Relaxed crystal structures

Mg10Al6B (P-3m1), relaxed in r2SCAN:
{"group": "P-3m1", "cell": {"a": 6.126, "c": 9.95}, "sites": [["B", "1a", 0, 0, 0], ["Al", "6i", 0.1701, 0.8299, 0.1265], ["Mg", "2d", "1/3", "2/3", 0.8834], ["Mg", "6i", 0.8338, 0.1662, 0.3698], ["Mg", "2d", "1/3", "2/3", 0.3696]]}

Zn6Al10B (R3m), relaxed in r2SCAN:
{"group": "R3m", "cell": {"a": 5.645, "c": 27.802}, "sites": [["B", "3a", 0, 0, -0.0012], ["Al", "9b", 0.8261, 0.1739, 0.0453], ["Zn", "3a", 0, 0, 0.3804], ["Al", "9b", 0.1755, 0.8245, 0.9537], ["Zn", "3a", 0, 0, 0.6203], ["Al", "3a", 0, 0, 0.129], ["Al", "9b", 0.4992, 0.5008, 0.1271], ["Zn", "3a", 0, 0, 0.8733], ["Zn", "9b", 0.502, 0.498, 0.8743]]}

Ga6Al10B (R3m), relaxed in r2SCAN:
{"group": "R3m", "cell": {"a": 5.724, "c": 28.503}, "sites": [["B", "3a", 0, 0, -0.0026], ["Al", "9b", 0.8281, 0.1719, 0.0438], ["Ga", "3a", 0, 0, 0.3776], ["Al", "9b", 0.1746, 0.8254, 0.9528], ["Ga", "3a", 0, 0, 0.625], ["Al", "3a", 0, 0, 0.125], ["Al", "9b", 0.5001, 0.4999, 0.124], ["Ga", "3a", 0, 0, 0.8722], ["Ga", "9b", 0.5017, 0.4983, 0.8714]]}

Ag6Al10B (R3m), relaxed in r2SCAN:
{"group": "R3m", "cell": {"a": 5.83, "c": 27.415}, "sites": [["B", "3a", 0, 0, -0.0006], ["Al", "9b", 0.8279, 0.1721, 0.0446], ["Ag", "3a", 0, 0, 0.3776], ["Al", "9b", 0.1748, 0.8252, 0.9551], ["Ag", "3a", 0, 0, 0.6261], ["Al", "3a", 0, 0, 0.1282], ["Al", "9b", 0.499, 0.501, 0.1249], ["Ag", "3a", 0, 0, 0.8696], ["Ag", "9b", 0.4994, 0.5006, 0.874]]}

Zn6Al10B (P-3m1), relaxed in r2SCAN:
{"group": "P-3m1", "cell": {"a": 2.851, "c": 71.59}, "sites": [["B", "2d", "1/3", "2/3", -0.0006], ["Al", "2c", 0, 0, 0.0233], ["Al", "2d", "1/3", "2/3", 0.0549], ["Al", "2d", "1/3", "2/3", 0.9132], ["Al", "2c", 0, 0, 0.1187], ["Al", "2d", "1/3", "2/3", 0.1505], ["Al", "2d", "1/3", "2/3", 0.8177], ["Al", "2c", 0, 0, 0.2142], ["Al", "2d", "1/3", "2/3", 0.246], ["Al", "2d", "1/3", "2/3", 0.722], ["Al", "2c", 0, 0, 0.3097], ["Zn", "2d", "1/3", "2/3", 0.3402], ["Zn", "2d", "1/3", "2/3", 0.6305], ["Zn", "2d", "1/3", "2/3", 0.3984], ["Zn", "2d", "1/3", "2/3", 0.5725], ["Zn", "2d", "1/3", "2/3", 0.4565], ["Zn", "2d", "1/3", "2/3", 0.5145]]}

Zn6Al10B (R-3m), relaxed in r2SCAN:
{"group": "R-3m", "cell": {"a": 2.85, "c": 215.848}, "sites": [["B", "6c", 0, 0, 0.6665], ["Al", "6c", 0, 0, 0.0077], ["Al", "6c", 0, 0, 0.6849], ["Al", "6c", 0, 0, 0.3621], ["Al", "6c", 0, 0, 0.0394], ["Al", "6c", 0, 0, 0.7166], ["Al", "6c", 0, 0, 0.3938], ["Al", "6c", 0, 0, 0.0711], ["Al", "6c", 0, 0, 0.7483], ["Al", "6c", 0, 0, 0.4256], ["Al", "6c", 0, 0, 0.1028], ["Zn", "6c", 0, 0, 0.7796], ["Zn", "6c", 0, 0, 0.456], ["Zn", "6c", 0, 0, 0.1324], ["Zn", "6c", 0, 0, 0.8089], ["Zn", "6c", 0, 0, 0.4853], ["Zn", "6c", 0, 0, 0.1618]]}
